Relaxed point defects in Er4Zr3O12 (P-1)

Each is one defect in a periodic cell, named by the atoms that it adds and removes. Nearby atoms may have rearranged, and its site needn't be the most stable one. Unless it was free, the lattice is the bulk crystal's, which may come from another functional.

One interstitial Zr atom (Er16O48Zr13, charge -2, atomic moments summing to 1.5 μB), loosely relaxed in HSE06:
77
Lattice="7.3194 -6.2343 0.0047 7.2576 1.2885 -6.2786 10.5214 4.9459 6.2742" pbc="T T T"
Zr 7.271 1.288 -6.259
O 13.875 -3.125 -5.594
Er 11.622 -3.26 -5.456
O 10.078 -1.526 -5.19
Zr 14.421 -1.509 -4.412
O 7.511 0.276 -4.376
Zr 8.292 -1.698 -4.207
Er 11.317 0.02 -3.826
O 10.085 1.838 -3.764
O 12.398 -1.902 -3.674
O 11.371 -4.345 -3.586
Zr 16.697 -2.451 -3.138
O 15.598 -0.594 -2.778
O 14.615 -3.063 -2.735
O 9.496 -0.675 -2.699
O 8.355 -3.029 -2.598
O 13.661 3.263 -2.605
Er 9.469 -4.906 -2.493
Er 8.319 1.163 -2.413
Er 14.681 1.347 -2.445
Zr 12.599 -3.298 -2.144
O 6.004 0.886 -1.944
O 12.236 0.914 -1.948
O 18.573 1.126 -1.932
Zr 11.629 3.192 -1.861
O 10.772 -3.415 -1.179
O 9.596 2.654 -1.194
O 15.988 2.838 -1.119
Er 9.193 -1.757 -0.786
O 13.142 -1.835 -0.786
Er 14.451 4.559 -0.832
Er 15.399 -1.606 -0.721
O 6.925 -1.991 -0.48
O 8.247 0.369 -0.36
O 1.957 0.494 -0.445
O 14.504 0.536 -0.358
O 20.755 0.467 -0.403
Zr 18.769 -0.135 -0.189
O 12.318 4.166 -0.176
Zr 12.51 0.035 -0.09
Zr 6.277 -0.007 0.024
O 4.306 -0.513 0.3
O 10.603 -0.531 0.38
O 23.143 -0.497 0.385
O 16.81 -0.446 0.451
Er 10.841 -4.601 0.678
O 5.776 1.837 0.684
O 11.89 1.799 0.742
Er 9.642 1.688 0.808
O 18.2 1.824 0.752
Er 15.972 1.702 0.864
O 9.179 -2.882 1.115
O 15.416 -2.813 1.142
O 14.476 3.387 1.16
O 12.857 -0.898 1.927
Zr 12.552 3.411 1.937
O 19.05 -0.885 1.99
O 6.447 -0.787 1.954
Zr 13.583 -2.882 2.152
O 11.503 -3.346 2.43
Er 15.637 4.872 2.436
Er 16.705 -1.31 2.466
Er 10.612 -1.221 2.536
O 10.455 3.031 2.574
O 9.312 0.618 2.699
O 15.62 0.641 2.76
O 16.744 3.013 2.778
O 13.745 4.359 3.515
O 14.885 -1.87 3.586
O 12.639 1.986 3.553
Er 13.696 0.054 3.819
Zr 10.511 1.702 4.143
Zr 16.792 1.579 4.276
O 17.534 -0.37 4.377
O 14.949 1.548 5.168
Er 13.374 3.237 5.365
O 11.125 3.133 5.494

One interstitial Zr atom (Er16O48Zr13, charge -3, atomic moments summing to 0.9 μB), relaxed in HSE06:
77
Lattice="7.3194 -6.2343 0.0047 7.2576 1.2885 -6.2786 10.5214 4.9459 6.2742" pbc="T T T"
Zr 14.641 -4.788 -6.105
Er 11.566 -3.273 -5.472
O 10.1 -1.546 -5.175
O 7.509 0.167 -4.359
Zr 14.471 -1.794 -4.349
Zr 8.292 -1.739 -4.189
Er 11.406 -0.039 -3.825
O 11.343 -4.354 -3.562
O 12.446 -2.004 -3.632
O 10.401 1.864 -3.572
Zr 16.697 -2.475 -3.142
O 9.53 -0.655 -2.711
O 15.674 -0.58 -2.716
O 13.627 3.289 -2.656
O 8.372 -3.043 -2.59
Er 9.449 -4.923 -2.506
O 14.621 -2.958 -2.454
Er 8.311 1.194 -2.522
Er 14.668 1.323 -2.462
Zr 12.572 -3.35 -2.048
O 6 0.905 -1.977
O 12.347 0.847 -1.925
O 18.564 1.117 -1.928
Zr 11.602 3.08 -1.942
O 9.645 2.71 -1.167
O 10.738 -3.41 -1.135
O 15.974 2.831 -1.113
Er 9.171 -1.702 -0.81
Er 14.508 4.556 -0.816
O 6.919 -1.824 -0.743
Er 15.355 -1.602 -0.714
O 13.101 -1.864 -0.63
O 20.75 0.425 -0.458
O 1.997 0.471 -0.488
O 8.233 0.458 -0.383
O 14.52 0.517 -0.332
O 12.374 4.16 -0.289
Zr 18.753 -0.163 -0.178
Zr 6.296 -0.036 0.039
Zr 12.521 0.031 -0.048
O 6.442 -4.167 0.281
O 4.297 -0.522 0.323
O 10.585 -0.463 0.373
O 23.165 -0.431 0.449
O 16.82 -0.476 0.478
O 5.717 1.858 0.622
Er 10.782 -4.638 0.708
O 11.899 1.817 0.738
O 18.218 1.792 0.739
Er 9.646 1.697 0.8
Er 15.996 1.694 0.892
O 15.399 -2.829 1.13
O 14.487 3.391 1.148
O 9.171 -2.714 1.158
O 6.47 -0.85 1.916
O 19.073 -0.905 1.94
Zr 12.562 3.411 1.914
Zr 13.564 -2.889 2.043
O 12.817 -0.91 1.968
O 11.515 -3.281 2.446
Er 16.687 -1.315 2.5
Er 10.506 -1.199 2.513
Er 15.655 4.85 2.457
O 10.445 3.039 2.58
O 9.287 0.651 2.701
O 16.73 2.95 2.743
O 15.598 0.608 2.764
O 12.609 1.992 3.523
O 13.74 4.334 3.5
O 14.794 -1.885 3.558
Er 13.683 0.091 3.808
Zr 10.524 1.735 4.179
O 17.585 -0.387 4.33
Zr 16.777 1.531 4.351
O 14.852 1.551 5.118
Er 13.342 3.247 5.372
O 11.12 3.149 5.527

One interstitial Zr atom (Er16O48Zr13, charge -4), loosely relaxed in HSE06:
77
Lattice="7.3194 -6.2343 0.0047 7.2576 1.2885 -6.2786 10.5214 4.9459 6.2742" pbc="T T T"
Zr 14.623 -4.781 -6.106
Er 11.572 -3.266 -5.47
O 10.096 -1.551 -5.186
O 7.52 0.144 -4.388
Zr 14.463 -1.814 -4.341
Zr 8.3 -1.744 -4.174
Er 11.407 -0.024 -3.822
O 12.428 -2.001 -3.65
O 11.314 -4.36 -3.581
O 10.391 1.862 -3.58
Zr 16.689 -2.477 -3.148
O 9.55 -0.673 -2.718
O 15.685 -0.578 -2.704
O 8.364 -3.05 -2.575
Er 8.311 1.23 -2.582
O 13.649 3.284 -2.64
Er 9.449 -4.924 -2.489
Er 14.669 1.308 -2.465
O 14.622 -2.943 -2.426
Zr 12.582 -3.348 -2.075
O 5.968 0.894 -1.967
Zr 11.617 3.097 -1.95
O 12.349 0.847 -1.922
O 18.553 1.14 -1.899
O 10.738 -3.42 -1.149
O 9.673 2.774 -1.15
O 15.979 2.835 -1.102
O 6.917 -1.809 -0.763
Er 9.171 -1.697 -0.808
Er 14.502 4.55 -0.818
Er 15.323 -1.614 -0.715
O 13.072 -1.868 -0.634
O 1.989 0.474 -0.464
O 20.753 0.423 -0.45
O 8.239 0.476 -0.396
O 14.516 0.522 -0.329
Zr 18.771 -0.17 -0.177
O 12.375 4.134 -0.246
Zr 6.305 -0.026 0.025
Zr 12.512 0.023 -0.033
O 6.44 -4.141 0.239
O 4.302 -0.527 0.321
O 10.578 -0.479 0.384
O 23.162 -0.428 0.441
O 16.828 -0.48 0.452
O 5.745 1.861 0.627
Er 10.812 -4.627 0.71
Er 9.648 1.695 0.797
O 11.901 1.801 0.76
O 18.228 1.782 0.762
Er 16.004 1.694 0.886
O 9.143 -2.766 1.137
O 15.397 -2.819 1.145
O 14.495 3.392 1.155
O 6.472 -0.856 1.913
O 19.074 -0.901 1.949
Zr 12.563 3.413 1.914
O 12.849 -0.898 1.958
Zr 13.552 -2.891 2.071
O 11.509 -3.298 2.42
Er 16.686 -1.315 2.484
Er 15.658 4.859 2.457
Er 10.506 -1.235 2.572
O 10.453 3.047 2.565
O 9.267 0.67 2.706
O 16.728 2.952 2.742
O 15.597 0.608 2.757
O 12.61 1.99 3.526
O 13.741 4.335 3.508
O 14.824 -1.879 3.578
Er 13.679 0.082 3.808
Zr 10.516 1.74 4.163
O 17.583 -0.39 4.32
Zr 16.775 1.529 4.351
O 14.843 1.55 5.11
Er 13.334 3.248 5.378
O 11.111 3.159 5.505

One interstitial Er atom (Er17O48Zr12, charge +3), loosely relaxed in r2SCAN:
77
Lattice="7.3194 -6.2343 0.0047 7.2576 1.2885 -6.2786 10.5214 4.9459 6.2742" pbc="T T T"
Er 11.569 -3.263 -5.505
O 10.063 -1.512 -5.181
Zr 14.3 -1.49 -4.718
O 7.496 0.273 -4.368
Zr 8.284 -1.676 -4.155
Er 11.293 -0.023 -3.88
O 12.462 -1.896 -3.809
O 10.155 1.87 -3.725
O 11.333 -4.322 -3.598
O 18.751 -1.861 -3.264
Er 16.688 -2.472 -3.145
O 14.633 -3.092 -3.046
O 9.501 -0.633 -2.692
O 15.921 -0.581 -2.56
Er 9.439 -4.897 -2.48
O 8.346 -3.008 -2.538
Er 8.233 1.133 -2.488
O 13.605 3.183 -2.487
Er 14.776 1.309 -2.415
Zr 12.554 -3.3 -2.246
O 12.268 0.812 -1.971
O 5.995 0.971 -1.916
O 18.575 1.012 -1.926
Zr 11.768 2.775 -1.581
O 10.782 -3.39 -1.162
O 9.663 2.931 -1.173
O 16.006 2.799 -1.114
O 13.147 -1.842 -0.883
Er 9.227 -1.736 -0.83
Er 14.498 4.551 -0.789
Er 15.323 -1.549 -0.614
O 6.966 -1.916 -0.43
O 19.608 -1.927 -0.358
O 1.957 0.479 -0.427
O 8.244 0.481 -0.414
O 20.771 0.482 -0.448
O 14.48 0.515 -0.291
Zr 12.514 -0.069 -0.068
Zr 18.82 0.044 0.02
Zr 6.3 0.069 0.05
O 6.518 -4.305 0.336
O 4.333 -0.513 0.277
O 10.572 -0.485 0.395
O 16.855 -0.477 0.418
O 23.14 -0.484 0.433
O 11.843 1.915 0.41
Er 10.811 -4.679 0.607
Er 9.583 1.735 0.816
O 18.219 1.833 0.788
Er 15.957 1.717 0.912
O 5.669 1.841 0.863
O 14.436 3.372 1.137
O 9.144 -2.928 1.157
O 15.351 -2.844 1.151
O 12.819 -0.972 1.902
Zr 12.542 3.433 1.933
O 6.543 -0.815 1.954
O 19.072 -0.838 1.952
Zr 13.579 -2.938 2.231
Er 16.694 -1.339 2.474
Er 10.581 -1.131 2.469
O 10.465 3.005 2.523
Er 15.615 4.852 2.463
O 9.31 0.632 2.676
O 15.642 0.593 2.772
O 16.726 2.999 2.808
O 12.606 1.944 3.448
O 13.692 4.351 3.489
O 14.796 -1.915 3.586
Er 13.72 0.095 3.795
Zr 10.528 1.672 4.14
O 17.584 -0.454 4.311
Zr 16.793 1.508 4.33
O 14.896 1.574 5.122
Er 13.377 3.228 5.348
O 11.115 3.115 5.466
Zr 10.514 4.901 6.239

One interstitial Er atom (Er17O48Zr12, charge +1), relaxed in r2SCAN:
77
Lattice="7.3194 -6.2343 0.0047 7.2576 1.2885 -6.2786 10.5214 4.9459 6.2742" pbc="T T T"
O 13.894 -3.117 -5.667
Er 11.645 -3.252 -5.457
O 10.078 -1.537 -5.18
Zr 14.417 -1.548 -4.488
O 7.498 0.307 -4.347
Zr 8.292 -1.646 -4.192
Er 11.317 -0.05 -3.852
O 12.414 -1.926 -3.692
O 10.208 1.861 -3.679
O 11.355 -4.355 -3.59
Er 16.697 -2.474 -3.143
O 14.611 -3.065 -2.744
O 9.483 -0.635 -2.699
O 8.363 -3.016 -2.61
O 15.871 -0.577 -2.608
O 13.662 3.21 -2.596
Er 9.462 -4.904 -2.472
Er 8.239 1.146 -2.389
Er 14.757 1.332 -2.437
Zr 12.569 -3.322 -2.163
O 12.259 0.811 -1.988
O 5.989 0.876 -1.922
O 18.577 0.977 -1.94
Zr 11.656 2.833 -1.801
O 10.754 -3.431 -1.174
O 9.531 2.844 -1.13
O 15.996 2.819 -1.108
Er 9.206 -1.755 -0.814
O 13.094 -1.837 -0.77
Er 14.429 4.536 -0.83
Er 15.285 -1.613 -0.663
O 19.5 -1.834 -0.614
O 6.957 -1.983 -0.479
O 8.241 0.418 -0.357
O 1.98 0.483 -0.416
O 20.774 0.517 -0.385
O 14.496 0.525 -0.332
Zr 12.522 0.028 -0.07
Zr 18.81 0.033 0.004
Zr 17.785 6.197 -0.017
Zr 6.294 -0.032 0.062
O 4.32 -0.528 0.322
O 10.576 -0.424 0.348
O 16.837 -0.487 0.409
O 23.141 -0.523 0.376
O 11.858 1.978 0.473
Er 10.854 -4.625 0.658
O 18.184 1.858 0.748
O 5.725 1.833 0.761
Er 9.609 1.75 0.806
Er 15.941 1.707 0.882
O 9.283 -2.849 1.12
O 14.386 3.379 1.115
O 15.384 -2.806 1.169
O 12.829 -0.881 1.914
O 19.088 -0.888 1.933
O 6.557 -0.816 1.979
Zr 12.53 3.376 1.992
Zr 13.569 -2.918 2.157
Er 10.577 -1.15 2.38
Er 15.613 4.866 2.435
Er 16.675 -1.334 2.469
O 10.453 3.012 2.601
O 11.526 -3.174 2.737
O 9.334 0.631 2.69
O 15.622 0.608 2.753
O 16.718 3 2.759
O 12.62 1.942 3.505
O 13.716 4.334 3.514
O 14.78 -1.882 3.586
Er 13.724 0.077 3.83
Zr 10.526 1.64 4.182
O 17.57 -0.405 4.338
Zr 16.808 1.566 4.274
O 14.953 1.562 5.151
Er 13.397 3.232 5.383
O 11.154 3.083 5.518

One interstitial Er atom (Er17O48Zr12, charge -1, atomic moments summing to 1.4 μB), loosely relaxed in r2SCAN:
77
Lattice="7.3194 -6.2343 0.0047 7.2576 1.2885 -6.2786 10.5214 4.9459 6.2742" pbc="T T T"
Er 11.709 -3.207 -5.446
O 10.22 -1.537 -5.08
Er 15.478 -3.845 -4.845
Zr 8.312 -1.611 -4.27
O 7.543 0.38 -4.216
Zr 14.416 -1.289 -4.142
Er 11.287 -0.02 -3.781
O 10.123 1.943 -3.665
O 11.416 -4.315 -3.566
O 12.459 -1.841 -3.527
O 14.703 -3.114 -2.838
O 15.775 -0.551 -2.736
O 13.598 3.238 -2.653
O 8.396 -3.014 -2.629
O 9.483 -0.622 -2.622
Er 9.459 -4.928 -2.481
Er 14.787 1.443 -2.389
Er 8.373 1.195 -2.182
Zr 12.586 -3.341 -2.075
Zr 11.486 2.93 -2.073
O 6.051 0.944 -1.88
O 18.572 0.891 -1.912
O 12.107 0.958 -1.888
O 10.761 -3.429 -1.127
O 9.66 2.791 -1.123
O 15.951 2.81 -1.08
O 6.805 -1.731 -0.952
Er 15.458 -1.698 -0.856
O 13.236 -1.867 -0.766
Er 9.09 -1.808 -0.768
Er 14.4 4.526 -0.835
O 19.43 -1.913 -0.72
O 1.902 0.432 -0.402
O 14.516 0.487 -0.403
O 20.82 0.48 -0.375
O 8.26 0.44 -0.2
O 18.564 3.938 -0.23
Zr 12.548 -0.006 -0.009
Zr 18.833 0.005 -0.022
Zr 6.295 -0.051 0.077
O 16.859 -0.55 0.342
O 10.591 -0.581 0.4
O 4.289 -0.451 0.411
O 23.156 -0.496 0.367
O 6.582 -4.045 0.636
O 5.754 1.923 0.661
Er 10.962 -4.499 0.761
Er 15.961 1.686 0.845
O 12.017 1.798 0.757
Er 9.752 1.684 0.851
O 18.224 1.657 0.949
O 9.143 -3.069 1.142
O 15.418 -2.817 1.099
O 14.396 3.433 1.117
O 12.822 -0.935 1.928
O 19.198 -0.916 1.915
Zr 13.638 -2.871 2.077
O 6.382 -0.669 2.091
Zr 12.59 3.372 2.117
Er 16.671 -1.356 2.439
O 10.463 3.015 2.408
Er 15.689 4.902 2.44
Er 10.451 -1.299 2.5
O 11.514 -3.245 2.619
O 16.728 3.001 2.582
O 15.531 0.608 2.68
O 9.354 0.657 2.736
O 14.769 -1.882 3.556
O 12.601 1.95 3.632
O 13.893 4.338 3.593
Er 13.668 0.062 3.848
O 17.547 -0.302 4.217
Zr 16.767 1.632 4.155
Zr 10.502 1.897 4.17
O 14.93 1.542 5.121
Er 13.423 3.22 5.434
Zr 10.368 4.458 5.679

One interstitial Er atom (Er17O48Zr12, charge -3), loosely relaxed in r2SCAN:
77
Lattice="7.3194 -6.2343 0.0047 7.2576 1.2885 -6.2786 10.5214 4.9459 6.2742" pbc="T T T"
Zr 14.612 -4.786 -6.054
Er 11.674 -3.281 -5.442
O 10.094 -1.55 -5.179
Zr 14.436 -2.017 -4.388
O 7.466 0.107 -4.387
Zr 8.317 -1.722 -4.176
Er 11.383 -0.055 -3.855
O 12.377 -1.95 -3.658
O 11.182 -4.376 -3.624
O 10.62 1.945 -3.573
Er 16.765 -2.523 -3.083
O 9.476 -0.562 -2.716
O 8.366 -3.026 -2.595
Er 8.031 1.192 -2.6
O 13.73 3.181 -2.618
Er 9.399 -4.936 -2.493
O 16.05 -0.543 -2.463
Er 14.754 1.245 -2.46
O 14.675 -2.898 -2.367
Zr 12.553 -3.367 -2.2
O 12.371 0.731 -1.973
O 5.906 0.849 -1.911
O 18.577 1.023 -1.92
Zr 11.711 2.79 -1.821
O 10.686 -3.426 -1.176
O 16.004 2.793 -1.097
O 9.681 2.974 -1.029
O 6.935 -1.761 -0.804
Er 9.173 -1.702 -0.833
Er 14.479 4.524 -0.844
O 13.041 -1.882 -0.658
O 19.59 -1.87 -0.56
Er 15.281 -1.626 -0.621
O 2.001 0.413 -0.502
O 20.769 0.513 -0.391
O 8.195 0.578 -0.405
O 14.504 0.509 -0.303
Zr 12.531 -0.016 -0.046
Zr 18.811 -0.015 -0.041
O 6.528 -4.124 0.106
Zr 6.312 -0.046 0.108
O 4.307 -0.551 0.317
O 23.146 -0.476 0.348
O 10.546 -0.383 0.331
O 16.851 -0.488 0.451
O 11.895 1.946 0.487
Er 10.702 -4.667 0.638
O 5.619 1.83 0.808
Er 9.615 1.757 0.772
O 18.22 1.79 0.766
Er 15.97 1.703 0.901
O 14.413 3.383 1.093
O 15.363 -2.834 1.192
O 9.28 -2.72 1.185
O 6.598 -0.95 1.941
O 19.09 -0.907 1.897
O 12.815 -0.847 1.931
Zr 12.544 3.386 1.936
Zr 13.513 -2.937 2.147
Er 10.521 -1.138 2.399
Er 15.632 4.916 2.419
Er 16.664 -1.332 2.495
O 10.453 3.026 2.579
O 15.572 0.581 2.738
O 9.303 0.66 2.682
O 16.687 2.954 2.697
O 11.567 -3.041 2.913
O 12.595 1.939 3.456
O 13.711 4.3 3.478
O 14.761 -1.88 3.586
Er 13.695 0.08 3.832
Zr 10.53 1.703 4.191
O 17.603 -0.414 4.26
Zr 16.778 1.536 4.316
O 14.852 1.565 5.097
Er 13.359 3.231 5.372
O 11.136 3.093 5.527

One interstitial Er atom (Er17O48Zr12, charge -2, atomic moments summing to 0.7 μB), loosely relaxed in r2SCAN:
77
Lattice="7.3194 -6.2343 0.0047 7.2576 1.2885 -6.2786 10.5214 4.9459 6.2742" pbc="T T T"
Zr 14.625 -4.819 -6.09
Er 11.623 -3.27 -5.459
O 10.089 -1.549 -5.176
Zr 14.436 -1.917 -4.462
O 7.454 0.128 -4.36
Zr 8.302 -1.715 -4.175
Er 11.384 -0.065 -3.851
O 12.403 -1.966 -3.679
O 11.23 -4.373 -3.612
O 10.58 1.932 -3.569
Er 16.729 -2.522 -3.126
O 9.483 -0.569 -2.716
O 8.368 -3.021 -2.59
Er 8.078 1.181 -2.562
O 13.71 3.186 -2.61
Er 9.415 -4.927 -2.5
O 16.035 -0.55 -2.492
O 14.652 -2.901 -2.412
Er 14.763 1.263 -2.448
Zr 12.553 -3.354 -2.176
O 12.364 0.741 -1.972
O 5.936 0.867 -1.921
O 18.573 1.022 -1.923
Zr 11.71 2.781 -1.809
O 10.703 -3.425 -1.169
O 16.003 2.803 -1.094
O 9.649 2.934 -1.074
Er 9.185 -1.699 -0.833
Er 14.478 4.537 -0.832
O 13.037 -1.87 -0.675
O 6.947 -1.812 -0.723
O 19.579 -1.87 -0.555
Er 15.273 -1.629 -0.64
O 2.01 0.421 -0.509
O 8.203 0.548 -0.405
O 20.767 0.504 -0.403
O 14.508 0.51 -0.306
Zr 12.533 -0.006 -0.041
Zr 18.8 -0.013 -0.043
O 6.488 -4.179 0.148
Zr 6.314 -0.049 0.112
O 4.312 -0.55 0.324
O 10.552 -0.378 0.34
O 16.848 -0.495 0.438
O 23.15 -0.467 0.388
O 11.882 1.956 0.476
Er 10.727 -4.672 0.64
O 5.632 1.832 0.795
Er 9.611 1.757 0.776
O 18.215 1.797 0.765
Er 15.966 1.702 0.904
O 14.412 3.381 1.099
O 15.362 -2.831 1.182
O 9.287 -2.712 1.168
O 12.817 -0.862 1.929
O 19.09 -0.896 1.9
Zr 12.537 3.39 1.934
O 6.604 -0.926 1.955
Zr 13.527 -2.934 2.155
Er 10.525 -1.132 2.401
Er 15.621 4.884 2.433
Er 16.666 -1.331 2.49
O 10.453 3.029 2.577
O 15.584 0.581 2.744
O 9.309 0.665 2.687
O 16.691 2.952 2.724
O 11.556 -3.062 2.889
O 12.594 1.942 3.455
O 13.709 4.306 3.479
O 14.764 -1.885 3.585
Er 13.697 0.084 3.823
Zr 10.529 1.704 4.191
O 17.606 -0.418 4.275
Zr 16.785 1.524 4.329
O 14.855 1.564 5.099
Er 13.363 3.232 5.368
O 11.142 3.098 5.536

One interstitial Er atom (Er17O48Zr12, atomic moments summing to 0.9 μB), loosely relaxed in r2SCAN:
77
Lattice="7.3194 -6.2343 0.0047 7.2576 1.2885 -6.2786 10.5214 4.9459 6.2742" pbc="T T T"
O 13.881 -3.109 -5.677
Er 11.638 -3.249 -5.452
O 10.07 -1.541 -5.186
Zr 14.408 -1.535 -4.482
O 7.505 0.317 -4.35
Zr 8.293 -1.644 -4.173
Er 11.334 -0.039 -3.853
O 12.398 -1.933 -3.693
O 10.236 1.842 -3.655
O 11.343 -4.362 -3.595
Er 16.697 -2.476 -3.142
O 14.603 -3.035 -2.715
O 9.5 -0.658 -2.705
O 8.357 -3.025 -2.598
O 15.841 -0.559 -2.633
O 13.676 3.217 -2.595
Er 9.467 -4.903 -2.458
Er 8.277 1.165 -2.408
Er 14.741 1.322 -2.436
Zr 12.572 -3.316 -2.158
O 12.279 0.798 -1.979
O 5.981 0.878 -1.929
O 18.569 0.967 -1.938
Zr 11.664 2.819 -1.809
O 10.747 -3.437 -1.171
O 9.551 2.828 -1.13
O 16.004 2.825 -1.101
Er 9.206 -1.75 -0.805
Er 14.436 4.534 -0.835
O 13.075 -1.846 -0.748
Er 15.277 -1.629 -0.698
O 19.513 -1.841 -0.607
O 6.95 -1.98 -0.489
O 8.243 0.42 -0.363
O 1.978 0.487 -0.4
O 20.776 0.517 -0.392
O 14.501 0.534 -0.327
Zr 6.286 -0.021 0.03
Zr 12.531 0.016 -0.038
Zr 18.811 0.029 0.003
O 4.316 -0.538 0.317
O 16.84 -0.491 0.391
O 23.14 -0.522 0.383
O 10.573 -0.425 0.353
O 11.866 1.975 0.482
Er 10.859 -4.608 0.694
O 5.742 1.842 0.738
Er 9.61 1.745 0.798
O 18.192 1.846 0.771
Er 15.947 1.71 0.878
O 9.263 -2.835 1.122
O 14.393 3.382 1.117
O 15.389 -2.801 1.167
O 12.837 -0.882 1.921
O 19.092 -0.885 1.935
O 6.538 -0.805 1.969
Zr 12.529 3.379 1.983
Zr 13.565 -2.924 2.153
Er 10.54 -1.169 2.398
Er 15.615 4.871 2.44
Er 16.67 -1.335 2.454
O 10.46 3.021 2.59
O 11.534 -3.202 2.708
O 15.622 0.61 2.748
O 9.317 0.654 2.697
O 16.718 3.004 2.768
O 12.62 1.939 3.498
O 13.716 4.332 3.518
O 14.793 -1.876 3.59
Er 13.723 0.072 3.825
Zr 10.524 1.64 4.165
O 17.566 -0.408 4.335
Zr 16.81 1.562 4.283
O 14.946 1.56 5.148
Er 13.392 3.23 5.388
O 11.146 3.095 5.496
Zr 10.528 4.912 6.262

One interstitial Er atom (Er33O96Zr24, charge +2, atomic moments summing to 0.8 μB), relaxed in r2SCAN:
153
Lattice="1.966 2.5769 -12.5574 3.0726 -11.1803 -6.2693 -11.5662 1.2884 -6.2788" pbc="T T T"
O -3.583 -6.743 -22.501
O -6.479 -5.447 -21.675
Er -5.568 -7.467 -21.237
O -1.52 -7.805 -20.79
Zr -2.067 -5.813 -20.53
O -4.185 -5.72 -19.966
O -7.991 -4.193 -19.639
Er -5.811 -3.934 -19.478
O -8.967 1.973 -19.533
O -1.563 -4.24 -19.326
O -5.573 -8.138 -19.168
O 0.709 -8.12 -19.228
O -6.629 -1.849 -19.166
O -1.922 -6.669 -18.377
O -4.254 -2.834 -18.414
Er -4.173 -6.893 -18.015
Er 2.09 -6.935 -18.015
Er -5.172 -0.645 -17.97
O -5.732 -5.185 -17.676
O 0.591 -5.218 -17.719
O -6.744 1.033 -17.719
Zr -1.259 -5.197 -16.873
O -8.276 -3.322 -16.917
O -2.019 -3.222 -16.87
O -9.377 2.892 -16.91
Zr -8.579 0.928 -16.801
Zr -7.546 -5.289 -16.67
Er -4.431 -3.702 -16.36
Er 1.81 -3.697 -16.371
Er -5.519 2.521 -16.394
O -3.328 -5.588 -16.271
O 2.916 -5.581 -16.256
O -4.393 0.65 -16.17
O -4.47 -7.985 -16.143
O 1.818 -7.997 -16.125
O -5.516 -1.758 -16.113
O 0.761 -1.747 -16.116
O -1.164 -6.67 -15.355
O -0.079 -4.265 -15.308
O -7.398 1.943 -15.272
O -6.305 -4.277 -15.235
O -8.49 -0.456 -15.243
O -2.225 -0.424 -15.225
O -7.447 -6.674 -15.107
Er -6.343 -8.56 -15.017
Er -0.062 -8.534 -14.997
Er -7.384 -2.32 -15.006
Er -1.108 -2.296 -15.006
Zr -3.229 -6.973 -14.708
Zr 3.002 -6.981 -14.68
Zr -4.316 -0.755 -14.631
Zr 1.965 -0.777 -14.616
O 3.758 -8.978 -14.462
O -2.499 -8.941 -14.462
O 2.698 -2.751 -14.49
O -3.547 -2.727 -14.498
O -5.043 -7.076 -13.702
O 1.19 -7.054 -13.685
O -6.14 -0.818 -13.683
O 0.14 -0.817 -13.674
Er -6.602 -5.369 -13.363
Er -0.381 -5.372 -13.429
Er -7.705 0.844 -13.39
Er -1.428 0.853 -13.408
O -2.632 -5.517 -13.335
O -9.967 0.725 -13.279
O -3.688 0.673 -13.223
O -6.521 -9.427 -12.964
O -8.853 -5.593 -13.001
O -1.279 -3.153 -12.951
O -0.218 -9.374 -12.925
O -7.559 -3.152 -12.934
Zr 2.939 -3.651 -12.567
Zr -9.529 -3.591 -12.554
Zr -3.228 -3.635 -12.604
Zr -4.319 2.51 -12.556
Zr 1.954 2.514 -12.593
O 1.009 -4.176 -12.175
O -5.201 -4.125 -12.21
O -6.289 2.07 -12.175
O -0.011 2.056 -12.193
Er -4.964 -8.328 -11.899
O 2.34 -1.796 -11.869
O 3.423 -8.033 -11.765
O -3.881 -1.807 -11.831
Er 1.173 -8.179 -11.671
O -2.783 -8.069 -11.741
Er 0.098 -1.954 -11.698
Er -6.143 -1.925 -11.719
O -6.592 -6.542 -11.412
O -0.397 -6.497 -11.415
O -7.708 -0.264 -11.426
O -1.441 -0.261 -11.431
Zr -8.708 -6.448 -10.851
O -2.965 -4.571 -10.637
O -9.254 -4.458 -10.589
O -10.301 1.646 -10.611
O -4.038 1.683 -10.618
Zr -9.531 -0.326 -10.477
Zr -3.271 -0.311 -10.496
Zr -2.21 -6.569 -10.421
Er 0.854 -5.017 -10.103
Er -5.206 -4.794 -10.142
Er -6.464 1.239 -10.103
Er -0.209 1.211 -10.126
O 0.896 -0.66 -9.875
O -5.357 -0.626 -9.866
O 0.87 -9.285 -9.792
O -0.201 -3.062 -9.83
O -6.449 -3.025 -9.837
O 1.956 -6.881 -9.744
O -4.295 -6.815 -9.708
Er -6.37 -7.419 -9.41
O -1.026 -5.553 -8.975
O -3.177 -1.71 -8.956
O -8.331 0.677 -8.996
O -2.08 0.692 -9.001
O -7.19 -5.519 -8.876
O -9.454 -1.732 -8.939
O -2.123 -7.969 -8.846
Er -1.019 -9.853 -8.729
Er -8.329 -3.603 -8.715
Er -2.072 -3.581 -8.705
Zr 0.99 -2.059 -8.335
Zr -5.269 -2.009 -8.308
O 2.811 -10.329 -8.23
Zr 2.05 -8.354 -8.227
O 1.758 -4.053 -8.213
O -4.47 -3.974 -8.199
O 0.2 -8.332 -7.381
O -7.103 -2.115 -7.39
O -0.84 -2.109 -7.399
Er -1.299 -6.616 -7.085
Er -8.675 -0.437 -7.139
Er -2.379 -0.415 -7.132
O -4.621 -0.574 -6.962
O -2.27 -4.426 -6.638
Zr -5.22 1.281 -6.264
Zr -4.234 -4.884 -6.237
Zr 0.948 1.265 -6.226
O 0.083 -5.431 -5.872
O -7.219 0.768 -5.943
O -1.002 0.782 -5.879
O 2.353 -9.309 -5.777
O -4.88 -3.054 -5.576
O 1.407 -3.043 -5.607
Er -0.853 -3.223 -5.422
O -2.421 -1.553 -5.156
O -4.979 0.38 -4.34
Zr -4.246 -1.593 -4.214
Er -1.174 -0.074 -3.824
O -0.056 -1.946 -3.606
O -3.043 -0.623 -2.714
